Relaxed structures: P21/c MoO2(010) on Fddd TiSi2(010)

3 cells of MoO2(010) on 4 of TiSi2(010), with [201] along [100]; the film is strained by +0.8% and −0.3% in the plane and −0.5% along its normal. The learned potential PET-MAD placed the film on the substrate, for up to three pairs of terminations. DFT then relaxed up to 6 Å on each side of the interface, with the rest of the substrate held and the rest of the film rigid, and the same atoms of each slab alone.

The interface (30 Mo, 60 O, 48 Si and 24 Ti atoms), relaxed in r2SCAN+rVV10:
162
Lattice="9.5545 0 0 4.7772 8.5082 0 0 0 38.4" pbc="T T F"
Si 3.573 2.115 7.177
Si 8.35 2.115 7.177
Si 5.962 6.37 7.177
Si 10.739 6.37 7.177
Ti 2.394 4.252 7.711
Ti 7.171 4.252 7.711
Ti 4.782 8.506 7.711
Ti 9.56 8.506 7.711
Si 5.971 2.13 8.453
Si 10.749 2.13 8.453
Si 8.36 6.384 8.453
Si 13.137 6.384 8.453
Si 2.391 0.001 8.857
Si 7.168 0.001 8.857
Si 4.779 4.255 8.857
Si 9.556 4.255 8.857
Ti 3.581 2.128 9.784
Ti 8.358 2.128 9.784
Ti 5.969 6.383 9.784
Ti 10.746 6.383 9.784
Si 4.777 0.001 10.467
Si 9.554 0.001 10.467
Si 7.165 4.255 10.467
Si 11.942 4.255 10.467
Si 5.968 2.126 11.025
Si 10.745 2.126 11.025
Si 8.357 6.38 11.025
Si 13.134 6.38 11.025
Ti 2.389 0.001 11.758
Ti 7.166 0.001 11.758
Ti 4.778 4.255 11.758
Ti 9.555 4.255 11.758
Si 3.583 2.127 12.482
Si 8.36 2.127 12.482
Si 5.971 6.381 12.482
Si 10.749 6.381 12.482
Si 0 0 13.104
Si 4.777 0 13.104
Si 2.389 4.254 13.104
Si 7.166 4.254 13.104
Ti 1.201 2.126 13.85
Ti 5.968 2.128 13.867
Ti 8.356 6.387 13.864
Ti 13.131 6.388 13.87
Si 4.772 4.255 14.521
Si 9.568 4.256 14.508
Si 7.163 0.01 14.561
Si 7.165 8.506 14.553
Si 3.582 2.13 15.142
Si 8.362 2.119 15.118
Si 5.959 6.393 15.132
Si 10.757 6.396 15.15
Ti 7.147 4.223 15.848
Ti 9.559 0.023 15.937
Ti 11.943 4.286 15.918
Ti 9.533 8.489 15.927
Si 6.021 2.029 16.533
Si 10.668 2.234 16.497
Si 8.437 6.202 16.466
Si 13.066 6.48 16.577
Si 4.611 4.396 17.101
Si 2.211 0.254 17.165
Si 9.611 4.3 17.284
Si 7.174 0.072 17.462
Ti 8.425 2.241 17.839
Ti 6.052 6.416 17.874
Ti 10.776 6.46 17.914
Ti 3.734 2.105 17.963
Si 6.456 3.784 18.266
Si 8.523 7.541 18.314
Si 0.137 0.234 18.689
Si 2.54 4.36 18.676
O 9.284 3.858 18.992
O 11.581 7.971 19.143
O 2.26 2.783 19.345
O 6.89 5.227 19.336
O 4.712 7.144 19.325
O 4.694 1.43 19.45
Mo 2.892 0.782 20.229
Mo 9.868 2.295 20.23
Mo 12.471 6.374 20.214
Mo 7.72 3.493 20.342
Mo 9.856 8.163 20.347
Mo 5.088 5.26 20.355
O 10.61 6.394 21.194
O 1.089 0.709 21.315
O 5.838 3.558 21.277
O 8.22 7.656 21.288
O 8.273 1.946 21.383
O 3.481 4.822 21.392
O 8.243 4.834 21.611
O 12.976 7.692 21.645
O 3.414 1.95 21.69
O 10.648 3.599 21.711
O 5.863 6.38 21.734
O 5.89 0.724 21.775
Mo 9.879 5.255 22.639
Mo 5.067 2.414 22.684
Mo 2.856 3.548 22.742
Mo 7.676 6.385 22.731
Mo 5.088 8.08 22.68
Mo 7.671 0.69 22.782
O 6.885 2.378 23.684
O 11.666 5.218 23.682
O 6.905 8.036 23.69
O 9.305 1.128 23.809
O 4.503 3.969 23.802
O 9.304 6.822 23.763
O 9.299 3.981 24.049
O 4.526 1.147 24.067
O 6.901 5.214 24.146
O 4.522 6.803 24.056
O 2.114 2.377 24.169
O 11.677 8.046 24.18
Mo 2.889 0.697 25.086
Mo 7.666 3.534 25.086
Mo 12.443 6.37 25.086
Mo 9.866 2.415 25.159
Mo 5.089 5.251 25.159
Mo 9.866 8.087 25.159
O 1.094 0.752 26.134
O 5.872 3.588 26.134
O 10.649 6.424 26.134
O 8.247 2 26.223
O 3.47 4.836 26.223
O 8.247 7.672 26.223
O 3.469 1.978 26.477
O 8.247 4.814 26.477
O 13.024 7.65 26.477
O 5.861 0.75 26.588
O 10.638 3.586 26.588
O 5.861 6.422 26.588
Mo 5.089 2.41 27.49
Mo 9.866 5.246 27.49
Mo 5.089 8.082 27.49
Mo 7.681 0.723 27.551
Mo 2.904 3.559 27.551
Mo 7.681 6.395 27.551
O 6.898 2.364 28.595
O 11.675 5.2 28.595
O 6.898 8.037 28.595
O 9.288 1.123 28.672
O 4.51 3.959 28.672
O 9.288 6.796 28.672
O 4.529 1.169 28.994
O 9.306 4.005 28.994
O 4.529 6.841 28.994
O 2.158 2.448 29.067
O 6.935 5.284 29.067
O 11.712 8.12 29.067
Mo 2.805 0.719 29.868
Mo 7.582 3.555 29.868
Mo 12.359 6.391 29.868
Mo 9.863 2.338 29.955
Mo 5.086 5.174 29.955
Mo 9.863 8.01 29.955
O 1.338 1.115 31.042
O 6.115 3.951 31.042
O 10.892 6.788 31.042
O 3.891 0.087 31.309
O 8.668 2.923 31.309
O 3.891 5.759 31.309

The strained slab of P21/c MoO2(010) alone (30 Mo and 60 O atoms), relaxed in r2SCAN+rVV10:
90
Lattice="9.5545 0 0 4.7772 8.5082 0 0 0 25.6" pbc="T T F"
O 4.154 0.411 6.734
O 8.931 3.246 6.733
O 4.155 6.083 6.734
O 1.75 1.905 6.761
O 6.527 4.741 6.76
O 11.304 7.575 6.76
Mo 2.759 0.816 8.01
Mo 7.536 3.652 8.01
Mo 12.313 6.488 8.01
Mo 9.96 2.35 8.078
Mo 5.183 5.186 8.078
Mo 9.961 8.022 8.078
O 0.917 0.547 8.725
O 5.694 3.383 8.725
O 10.471 6.218 8.725
O 8.172 1.895 8.781
O 3.394 4.731 8.781
O 8.172 7.567 8.781
O 3.381 1.953 9.308
O 8.158 4.789 9.308
O 12.935 7.625 9.307
O 5.843 0.7 9.374
O 10.62 3.536 9.374
O 5.843 6.372 9.374
Mo 7.659 0.736 10.422
Mo 5.031 2.41 10.377
Mo 2.882 3.572 10.423
Mo 9.808 5.246 10.377
Mo 7.659 6.408 10.423
Mo 5.031 8.082 10.377
O 6.893 2.429 11.29
O 11.67 5.265 11.29
O 6.893 8.101 11.29
O 9.295 1.196 11.405
O 4.518 4.032 11.405
O 9.295 6.868 11.405
O 4.512 1.175 11.734
O 9.289 4.012 11.734
O 4.512 6.848 11.734
O 2.115 2.412 11.815
O 6.892 5.248 11.815
O 11.669 8.084 11.815
Mo 2.878 0.726 12.759
Mo 9.855 2.444 12.832
Mo 7.655 3.562 12.759
Mo 5.078 5.28 12.832
Mo 12.432 6.398 12.759
Mo 9.855 8.116 12.832
O 1.083 0.781 13.807
O 5.861 3.617 13.807
O 10.638 6.453 13.807
O 8.236 2.029 13.896
O 3.459 4.865 13.896
O 8.236 7.701 13.896
O 3.458 2.007 14.15
O 8.236 4.843 14.15
O 13.013 7.679 14.15
O 5.85 0.778 14.261
O 10.627 3.615 14.261
O 5.85 6.451 14.261
Mo 7.67 0.752 15.223
Mo 5.078 2.439 15.163
Mo 2.893 3.588 15.223
Mo 9.855 5.275 15.163
Mo 7.67 6.424 15.223
Mo 5.078 8.111 15.163
O 9.277 1.152 16.345
O 6.887 2.393 16.268
O 4.5 3.988 16.345
O 11.664 5.229 16.268
O 9.277 6.824 16.345
O 6.887 8.065 16.268
O 4.518 1.197 16.667
O 2.147 2.477 16.74
O 9.295 4.034 16.667
O 6.924 5.313 16.74
O 4.518 6.87 16.667
O 11.701 8.149 16.74
Mo 2.794 0.748 17.541
Mo 7.571 3.584 17.541
Mo 12.348 6.42 17.541
Mo 9.852 2.367 17.628
Mo 5.075 5.203 17.628
Mo 9.852 8.039 17.628
O 1.327 1.144 18.715
O 6.104 3.98 18.715
O 10.881 6.816 18.715
O 3.88 0.116 18.982
O 8.657 2.952 18.982
O 3.88 5.788 18.982
